Relaxed surfaces of GaTeO4H (P21/m)

Miller indices refer to the conventional cell with roughly a = 4.4 Å, b = 6.0 Å, c = 6.2 Å, beta = 103.2°. A slab's termination, or an adsorbate's site, needn't be the most stable one. Unless it was free, the lattice is the bulk crystal's, which may come from another functional.

A (001) slab (4 Ga, 4 H, 16 O and 4 Te atoms), relaxed in r2SCAN+rVV10:
28
Lattice="4.4742 0 0 0 5.9841 0 0 0 24.7787" pbc="T T F"
Te 0.507 4.488 7.192
O 1.565 3.071 7.701
O 1.565 5.905 7.701
O 3.579 1.496 8.501
H 0.073 1.496 8.596
O 3.823 4.488 8.71
Ga 2.654 0.018 9.342
Ga 2.654 2.974 9.342
O 1.482 1.496 9.985
H 0.789 4.488 10.125
O 1.758 4.488 10.201
O 3.761 0.091 10.996
O 3.761 2.901 10.996
Te 0.373 1.496 11.58
Te 3.074 4.488 13.199
O 4.16 3.083 13.783
O 4.16 5.893 13.783
O 1.689 1.496 14.577
H 2.658 1.496 14.654
O 1.965 4.488 14.794
Ga 0.792 3.01 15.436
Ga 0.792 5.966 15.436
O 4.098 1.496 16.069
H 3.374 4.488 16.183
O 4.342 4.488 16.278
O 1.881 0.079 17.077
O 1.881 2.913 17.077
Te 2.94 1.496 17.586
